Relaxed crystal structures

HgP2N4 (I-4), relaxed in r2SCAN+rVV10:
{"group": "I-4", "cell": {"a": 4.754, "c": 7.314}, "sites": [["Hg", "2a", 0, 0, 0], ["P", "2b", 0, 0, 0.5], ["P", "2c", 0, 0.5, 0.25], ["N", "8g", 0.2515, 0.3639, 0.1267]]}

HgP2N4 (Ama2), relaxed in r2SCAN+rVV10:
{"group": "Ama2", "cell": {"a": 7.899, "b": 8.635, "c": 4.656}, "sites": [["Hg", "4b", 0.25, -0.0142, 0.97], ["P", "8c", 0.0585, 0.164, 0.4802], ["N", "4a", 0, 0, 0.6391], ["N", "4b", 0.25, 0.1478, 0.3456], ["N", "8c", 0.0661, 0.7995, 0.2165]]}

HgB2S4 (Ama2), relaxed in r2SCAN+rVV10:
{"group": "Ama2", "cell": {"a": 9.19, "b": 9.721, "c": 5.239}, "sites": [["Hg", "4b", 0.25, -0.0143, 0.952], ["B", "8c", 0.0613, 0.1659, 0.4888], ["S", "4a", 0, 0, 0.6741], ["S", "4b", 0.25, 0.1638, 0.3149], ["S", "8c", 0.084, 0.8052, 0.2408]]}

HgB2S4 (R-3), relaxed in r2SCAN+rVV10:
{"group": "R-3", "cell": {"a": 15.737, "c": 7.077}, "sites": [["Hg", "9e", 0.5, 0, 0], ["B", "18f", 0.1086, 0.1114, 0.2518], ["S", "18f", 0.2242, 0.2237, 0.267], ["S", "18f", 0.121, 0.003, 0.2445]]}
